Relaxed structures from a DFT study of the step NH3(g) → NH2* + H* (at the two atoms of one dimer (bare Ge and bare Ge)) on otherwise H-covered Si(001)-2×1

They can include metastable forms, forms that only their symmetry keeps from distorting, and reference structures, such as a clean host or a free molecule. Many lattices were held, and may come from another functional. Learned potentials proposed many of the starting structures, and made any amorphous part.

A slab (2 Ge, 49 H, 1 N and 110 Si atoms), relaxed in r2SCAN+rVV10 with the first 64 atoms held:
162
Lattice="15.3748 0 0 0 15.3748 0 0 0 21" pbc="T T F"
H 1.922 0.789 4.75
H 5.766 0.789 4.75
H 9.609 0.789 4.75
H 13.453 0.789 4.75
H 1.922 3.055 4.75
H 5.766 3.055 4.75
H 9.609 3.055 4.75
H 13.453 3.055 4.75
H 1.922 4.633 4.75
H 5.766 4.633 4.75
H 9.609 4.633 4.75
H 13.453 4.633 4.75
H 1.922 6.899 4.75
H 5.766 6.899 4.75
H 9.609 6.899 4.75
H 13.453 6.899 4.75
H 1.922 8.476 4.75
H 5.766 8.476 4.75
H 9.609 8.476 4.75
H 13.453 8.476 4.75
H 1.922 10.742 4.75
H 5.766 10.742 4.75
H 9.609 10.742 4.75
H 13.453 10.742 4.75
H 1.922 12.32 4.75
H 5.766 12.32 4.75
H 9.609 12.32 4.75
H 13.453 12.32 4.75
H 1.922 14.586 4.75
H 5.766 14.586 4.75
H 9.609 14.586 4.75
H 13.453 14.586 4.75
Si 1.922 1.922 5.718
Si 5.766 1.922 5.718
Si 9.609 1.922 5.718
Si 13.453 1.922 5.718
Si 1.922 5.766 5.718
Si 5.766 5.766 5.718
Si 9.609 5.766 5.718
Si 13.453 5.766 5.718
Si 1.922 9.609 5.718
Si 5.766 9.609 5.718
Si 9.609 9.609 5.718
Si 13.453 9.609 5.718
Si 1.922 13.453 5.718
Si 5.766 13.453 5.718
Si 9.609 13.453 5.718
Si 13.453 13.453 5.718
Si 0 1.922 7.077
Si 3.844 1.922 7.077
Si 7.687 1.922 7.077
Si 11.531 1.922 7.077
Si 0 5.766 7.077
Si 3.844 5.766 7.077
Si 7.687 5.766 7.077
Si 11.531 5.766 7.077
Si 0 9.609 7.077
Si 3.844 9.609 7.077
Si 7.687 9.609 7.077
Si 11.531 9.609 7.077
Si 0 13.453 7.077
Si 3.844 13.453 7.077
Si 7.687 13.453 7.077
Si 11.531 13.453 7.077
Si 3.876 0 8.432
Si 7.655 0 8.431
Si 11.564 0 8.432
Si 15.342 0 8.432
Si 3.875 3.842 8.43
Si 7.656 3.844 8.433
Si 11.563 3.844 8.433
Si 15.342 3.843 8.431
Si 3.878 7.687 8.433
Si 7.657 7.687 8.435
Si 11.562 7.687 8.435
Si 15.34 7.687 8.433
Si 3.874 11.532 8.43
Si 7.656 11.531 8.433
Si 11.563 11.531 8.433
Si 15.342 11.532 8.431
Si 1.922 0 9.704
Si 9.609 0 9.702
Si 1.922 3.843 9.703
Si 9.609 3.847 9.709
Si 1.922 7.687 9.703
Si 9.61 7.687 9.714
Si 1.922 11.531 9.703
Si 9.609 11.528 9.708
Si 5.765 0 9.87
Si 13.454 0 9.871
Si 5.763 3.84 9.866
Si 13.454 3.842 9.87
Si 5.767 7.687 9.874
Si 13.452 7.687 9.876
Si 5.762 11.535 9.866
Si 13.454 11.533 9.87
Si 1.922 1.922 11.017
Si 9.61 1.921 11.016
Si 1.922 5.765 11.017
Si 9.615 5.766 11.03
Si 1.922 9.609 11.017
Si 9.615 9.609 11.03
Si 1.922 13.453 11.017
Si 9.61 13.454 11.016
Si 5.765 1.921 11.27
Si 13.454 1.921 11.271
Si 5.761 5.758 11.266
Si 13.456 5.76 11.272
Si 5.761 9.617 11.266
Si 13.456 9.614 11.272
Si 5.765 13.454 11.27
Si 13.454 13.454 11.271
Si 0.11 1.922 12.51
Si 3.734 1.921 12.509
Si 7.796 1.915 12.507
Si 11.422 1.917 12.509
Si 7.787 5.734 12.503
Si 11.432 5.747 12.518
Si 0.111 5.765 12.51
Si 3.734 5.764 12.508
Si 0.112 9.61 12.51
Si 3.734 9.611 12.508
Si 7.787 9.64 12.503
Si 11.432 9.628 12.518
Si 0.11 13.453 12.51
Si 3.734 13.454 12.509
Si 7.796 13.46 12.507
Si 11.422 13.458 12.509
Si 0.718 0 13.728
Si 3.126 0 13.728
Si 8.406 0 13.728
Si 10.813 0 13.728
Si 0.719 3.843 13.729
Si 3.126 3.843 13.727
Si 8.407 3.827 13.73
Si 10.815 3.831 13.733
Si 0.72 7.687 13.728
Si 3.128 7.687 13.724
Si 0.719 11.531 13.729
Si 3.126 11.532 13.727
Si 8.407 11.547 13.73
Si 10.816 11.544 13.733
Ge 8.339 7.687 13.78
Ge 10.845 7.687 13.785
H 0.185 0 15.122
H 3.661 0 15.121
H 7.869 0 15.121
H 11.348 0 15.121
H 0.186 3.843 15.123
H 3.662 3.845 15.121
H 7.867 3.828 15.123
H 11.347 3.826 15.128
H 0.189 7.687 15.123
H 3.666 7.688 15.118
H 0.186 11.531 15.123
H 3.662 11.531 15.121
H 7.868 11.545 15.123
H 11.347 11.549 15.128
H 11.405 7.688 15.218
N 7.68 7.682 15.522
H 7.104 6.871 15.716
H 7.135 8.511 15.732

A slab (2 Ge, 49 H, 1 N and 110 Si atoms), relaxed in rev-vdW-DF2 with the first 64 atoms held:
162
Lattice="15.3748 0 0 0 15.3748 0 0 0 21" pbc="T T F"
H 1.922 0.789 4.75
H 5.766 0.789 4.75
H 9.609 0.789 4.75
H 13.453 0.789 4.75
H 1.922 3.055 4.75
H 5.766 3.055 4.75
H 9.609 3.055 4.75
H 13.453 3.055 4.75
H 1.922 4.633 4.75
H 5.766 4.633 4.75
H 9.609 4.633 4.75
H 13.453 4.633 4.75
H 1.922 6.899 4.75
H 5.766 6.899 4.75
H 9.609 6.899 4.75
H 13.453 6.899 4.75
H 1.922 8.476 4.75
H 5.766 8.476 4.75
H 9.609 8.476 4.75
H 13.453 8.476 4.75
H 1.922 10.742 4.75
H 5.766 10.742 4.75
H 9.609 10.742 4.75
H 13.453 10.742 4.75
H 1.922 12.32 4.75
H 5.766 12.32 4.75
H 9.609 12.32 4.75
H 13.453 12.32 4.75
H 1.922 14.586 4.75
H 5.766 14.586 4.75
H 9.609 14.586 4.75
H 13.453 14.586 4.75
Si 1.922 1.922 5.718
Si 5.766 1.922 5.718
Si 9.609 1.922 5.718
Si 13.453 1.922 5.718
Si 1.922 5.766 5.718
Si 5.766 5.766 5.718
Si 9.609 5.766 5.718
Si 13.453 5.766 5.718
Si 1.922 9.609 5.718
Si 5.766 9.609 5.718
Si 9.609 9.609 5.718
Si 13.453 9.609 5.718
Si 1.922 13.453 5.718
Si 5.766 13.453 5.718
Si 9.609 13.453 5.718
Si 13.453 13.453 5.718
Si 0 1.922 7.077
Si 3.844 1.922 7.077
Si 7.687 1.922 7.077
Si 11.531 1.922 7.077
Si 0 5.766 7.077
Si 3.844 5.766 7.077
Si 7.687 5.766 7.077
Si 11.531 5.766 7.077
Si 0 9.609 7.077
Si 3.844 9.609 7.077
Si 7.687 9.609 7.077
Si 11.531 9.609 7.077
Si 0 13.453 7.077
Si 3.844 13.453 7.077
Si 7.687 13.453 7.077
Si 11.531 13.453 7.077
Si 3.875 0 8.444
Si 7.654 0 8.443
Si 11.565 0 8.443
Si 15.343 0 8.444
Si 3.874 3.842 8.442
Si 7.656 3.844 8.445
Si 11.563 3.844 8.445
Si 15.343 3.843 8.443
Si 3.878 7.687 8.445
Si 7.658 7.687 8.447
Si 11.562 7.687 8.447
Si 15.341 7.687 8.446
Si 3.874 11.532 8.441
Si 7.656 11.531 8.445
Si 11.563 11.531 8.445
Si 15.343 11.532 8.443
Si 1.922 0 9.729
Si 9.609 0 9.725
Si 1.921 3.843 9.728
Si 9.61 3.848 9.733
Si 1.922 7.687 9.728
Si 9.61 7.687 9.738
Si 1.921 11.532 9.728
Si 9.61 11.527 9.732
Si 5.765 0 9.891
Si 13.455 0 9.892
Si 5.762 3.839 9.886
Si 13.455 3.842 9.89
Si 5.768 7.687 9.895
Si 13.452 7.687 9.897
Si 5.762 11.536 9.886
Si 13.455 11.533 9.89
Si 9.61 1.921 11.05
Si 9.61 13.454 11.05
Si 1.922 1.922 11.053
Si 1.922 5.765 11.052
Si 9.617 5.767 11.067
Si 1.922 9.609 11.052
Si 9.617 9.608 11.066
Si 1.922 13.453 11.053
Si 5.764 1.921 11.299
Si 13.454 1.921 11.301
Si 5.761 5.757 11.294
Si 13.457 5.759 11.301
Si 5.761 9.618 11.294
Si 13.457 9.615 11.301
Si 5.764 13.454 11.299
Si 13.454 13.454 11.3
Si 7.794 1.914 12.548
Si 11.424 1.916 12.55
Si 7.784 5.731 12.545
Si 7.784 9.643 12.545
Si 7.794 13.461 12.548
Si 11.424 13.459 12.549
Si 0.107 1.922 12.553
Si 3.737 1.921 12.552
Si 11.437 5.745 12.562
Si 0.109 5.764 12.553
Si 3.737 5.763 12.55
Si 0.109 9.61 12.553
Si 3.737 9.612 12.55
Si 11.437 9.629 12.562
Si 0.107 13.453 12.553
Si 3.737 13.454 12.552
Si 0.714 0 13.783
Si 3.13 0 13.783
Si 8.402 0 13.781
Si 10.817 0 13.781
Si 0.714 3.843 13.784
Si 3.13 3.843 13.782
Si 8.403 3.825 13.784
Si 10.82 3.829 13.787
Si 0.716 7.687 13.782
Si 3.134 7.687 13.778
Ge 8.332 7.687 13.838
Ge 10.856 7.687 13.849
Si 0.714 11.531 13.784
Si 3.13 11.532 13.782
Si 8.403 11.55 13.783
Si 10.82 11.546 13.787
H 0.168 -0.001 15.186
H 3.677 0 15.185
H 7.853 -0.001 15.183
H 11.365 0 15.183
H 0.169 3.843 15.187
H 3.679 3.845 15.184
H 7.851 3.826 15.185
H 11.362 3.822 15.191
H 0.174 7.687 15.186
H 3.684 7.688 15.18
H 0.169 11.53 15.187
H 3.679 11.53 15.184
H 7.851 11.548 15.185
H 11.362 11.553 15.191
H 11.431 7.688 15.291
N 7.66 7.682 15.589
H 7.074 6.865 15.782
H 7.114 8.521 15.803

A slab (2 Ge, 49 H, 1 N and 110 Si atoms), relaxed in PBEsol with the first 64 atoms held:
162
Lattice="15.3748 0 0 0 15.3748 0 0 0 21" pbc="T T F"
H 1.922 0.789 4.75
H 5.766 0.789 4.75
H 9.609 0.789 4.75
H 13.453 0.789 4.75
H 1.922 3.055 4.75
H 5.766 3.055 4.75
H 9.609 3.055 4.75
H 13.453 3.055 4.75
H 1.922 4.633 4.75
H 5.766 4.633 4.75
H 9.609 4.633 4.75
H 13.453 4.633 4.75
H 1.922 6.899 4.75
H 5.766 6.899 4.75
H 9.609 6.899 4.75
H 13.453 6.899 4.75
H 1.922 8.476 4.75
H 5.766 8.476 4.75
H 9.609 8.476 4.75
H 13.453 8.476 4.75
H 1.922 10.742 4.75
H 5.766 10.742 4.75
H 9.609 10.742 4.75
H 13.453 10.742 4.75
H 1.922 12.32 4.75
H 5.766 12.32 4.75
H 9.609 12.32 4.75
H 13.453 12.32 4.75
H 1.922 14.586 4.75
H 5.766 14.586 4.75
H 9.609 14.586 4.75
H 13.453 14.586 4.75
Si 1.922 1.922 5.718
Si 5.766 1.922 5.718
Si 9.609 1.922 5.718
Si 13.453 1.922 5.718
Si 1.922 5.766 5.718
Si 5.766 5.766 5.718
Si 9.609 5.766 5.718
Si 13.453 5.766 5.718
Si 1.922 9.609 5.718
Si 5.766 9.609 5.718
Si 9.609 9.609 5.718
Si 13.453 9.609 5.718
Si 1.922 13.453 5.718
Si 5.766 13.453 5.718
Si 9.609 13.453 5.718
Si 13.453 13.453 5.718
Si 0 1.922 7.077
Si 3.844 1.922 7.077
Si 7.687 1.922 7.077
Si 11.531 1.922 7.077
Si 0 5.766 7.077
Si 3.844 5.766 7.077
Si 7.687 5.766 7.077
Si 11.531 5.766 7.077
Si 0 9.609 7.077
Si 3.844 9.609 7.077
Si 7.687 9.609 7.077
Si 11.531 9.609 7.077
Si 0 13.453 7.077
Si 3.844 13.453 7.077
Si 7.687 13.453 7.077
Si 11.531 13.453 7.077
Si 3.878 0 8.432
Si 7.652 0 8.431
Si 11.566 0 8.431
Si 15.34 0 8.431
Si 3.876 3.842 8.43
Si 7.654 3.844 8.433
Si 11.564 3.844 8.433
Si 15.34 3.843 8.431
Si 3.88 7.687 8.433
Si 7.655 7.687 8.435
Si 11.564 7.687 8.435
Si 15.338 7.687 8.434
Si 3.876 11.532 8.43
Si 7.654 11.531 8.433
Si 11.564 11.531 8.433
Si 15.34 11.532 8.431
Si 1.922 0 9.703
Si 9.609 0 9.7
Si 1.921 3.843 9.702
Si 9.609 3.848 9.708
Si 1.922 7.687 9.702
Si 9.61 7.687 9.712
Si 1.921 11.531 9.702
Si 9.609 11.527 9.708
Si 5.765 0 9.872
Si 13.454 0 9.872
Si 5.763 3.84 9.868
Si 13.454 3.842 9.871
Si 5.768 7.687 9.876
Si 13.451 7.687 9.878
Si 5.763 11.534 9.868
Si 13.454 11.533 9.871
Si 1.921 1.922 11.019
Si 9.61 1.921 11.017
Si 1.921 5.765 11.018
Si 9.615 5.767 11.033
Si 1.921 9.609 11.018
Si 9.615 9.608 11.032
Si 1.921 13.453 11.019
Si 9.61 13.454 11.017
Si 5.764 1.921 11.27
Si 13.454 1.921 11.27
Si 5.762 5.758 11.267
Si 13.455 5.76 11.272
Si 5.762 9.617 11.267
Si 13.455 9.615 11.272
Si 5.764 13.454 11.27
Si 13.454 13.454 11.27
Si 0.109 1.922 12.509
Si 3.735 1.921 12.508
Si 7.795 1.914 12.505
Si 11.423 1.916 12.507
Si 7.787 5.736 12.505
Si 11.433 5.748 12.518
Si 0.11 5.765 12.509
Si 3.735 5.763 12.506
Si 0.11 9.61 12.509
Si 3.735 9.612 12.506
Si 7.787 9.638 12.505
Si 11.433 9.626 12.518
Si 0.109 13.453 12.509
Si 3.735 13.454 12.508
Si 7.795 13.461 12.505
Si 11.423 13.459 12.507
Si 0.722 0 13.724
Si 3.122 0 13.724
Si 8.41 0 13.723
Si 10.809 0 13.723
Si 0.722 3.843 13.724
Si 3.122 3.843 13.723
Si 8.412 3.825 13.724
Si 10.812 3.83 13.727
Si 0.722 7.687 13.723
Si 3.123 7.687 13.718
Si 0.722 11.531 13.724
Si 3.122 11.532 13.723
Si 8.412 11.549 13.723
Si 10.812 11.544 13.727
Ge 8.343 7.687 13.787
Ge 10.844 7.687 13.784
H 0.188 0 15.133
H 3.656 0 15.132
H 7.873 0 15.131
H 11.345 0 15.131
H 0.189 3.843 15.133
H 3.657 3.845 15.131
H 7.873 3.824 15.131
H 11.342 3.825 15.137
H 0.193 7.687 15.133
H 3.66 7.688 15.127
H 0.189 11.531 15.133
H 3.657 11.531 15.131
H 7.873 11.549 15.131
H 11.342 11.551 15.137
H 11.402 7.688 15.225
N 7.701 7.683 15.531
H 7.122 6.863 15.732
H 7.154 8.521 15.748
